Relaxed crystal structures

Sc2O2(SO3) (P21/c), relaxed in r2SCAN:
{"group": "P2_1/c", "cell": {"a": 7.752, "b": 5.299, "c": 11.083, "beta": 113.72}, "sites": [["Sc", "4e", 0.0189, 0.0449, 0.1517], ["Sc", "4e", 0.2042, 0.0176, 0.5026], ["S", "4e", 0.3994, 0.1287, 0.8373], ["O", "4e", 0.0339, 0.7497, 0.5317], ["O", "4e", 0.115, 0.6404, 0.8234], ["O", "4e", 0.2617, 0.1474, 0.9086], ["O", "4e", 0.274, 0.2266, 0.6966], ["O", "4e", 0.4635, 0.6587, 0.1009]]}

Sc2O2(TeO3) (P21/c), relaxed in r2SCAN:
{"group": "P2_1/c", "cell": {"a": 8.08, "b": 5.235, "c": 11.403, "beta": 113.14}, "sites": [["Sc", "4e", 0.0204, 0.0443, 0.1489], ["Sc", "4e", 0.1933, 0.0222, 0.4964], ["Te", "4e", 0.4071, 0.0759, 0.8321], ["O", "4e", 0.0397, 0.7502, 0.5333], ["O", "4e", 0.1094, 0.6397, 0.8193], ["O", "4e", 0.2536, 0.1353, 0.9186], ["O", "4e", 0.2607, 0.2386, 0.6796], ["O", "4e", 0.4417, 0.6467, 0.102]]}

Y2O2(SeO3) (P21/c), relaxed in r2SCAN:
{"group": "P2_1/c", "cell": {"a": 8.211, "b": 5.668, "c": 11.918, "beta": 112.04}, "sites": [["Y", "4e", 0.0301, 0.0417, 0.1544], ["Y", "4e", 0.2091, 0.013, 0.4992], ["Se", "4e", 0.3973, 0.1068, 0.8314], ["O", "4e", 0.0272, 0.7513, 0.5267], ["O", "4e", 0.1207, 0.6539, 0.8232], ["O", "4e", 0.2466, 0.1498, 0.8978], ["O", "4e", 0.2814, 0.2204, 0.6904], ["O", "4e", 0.4633, 0.6727, 0.1028]]}

Y2O2(TeO3) (P21/c), relaxed in r2SCAN:
{"group": "P2_1/c", "cell": {"a": 8.367, "b": 5.61, "c": 12.071, "beta": 111.78}, "sites": [["Y", "4e", 0.0321, 0.0402, 0.1528], ["Y", "4e", 0.2051, 0.0127, 0.4966], ["Te", "4e", 0.3994, 0.0702, 0.8298], ["O", "4e", 0.0291, 0.7516, 0.5263], ["O", "4e", 0.121, 0.6588, 0.8208], ["O", "4e", 0.2427, 0.1461, 0.9026], ["O", "4e", 0.2753, 0.2187, 0.6835], ["O", "4e", 0.4489, 0.6823, 0.1025]]}

In2O2(TeO3) (P21/c), relaxed in r2SCAN:
{"group": "P2_1/c", "cell": {"a": 8.207, "b": 5.392, "c": 11.524, "beta": 112.85}, "sites": [["In", "4e", 0.0198, 0.0475, 0.1495], ["In", "4e", 0.1996, 0.0259, 0.4987], ["Te", "4e", 0.4139, 0.0849, 0.8345], ["O", "4e", 0.0388, 0.747, 0.5334], ["O", "4e", 0.1209, 0.6473, 0.8193], ["O", "4e", 0.2675, 0.1345, 0.9257], ["O", "4e", 0.2609, 0.2277, 0.6819], ["O", "4e", 0.4518, 0.6292, 0.1107]]}
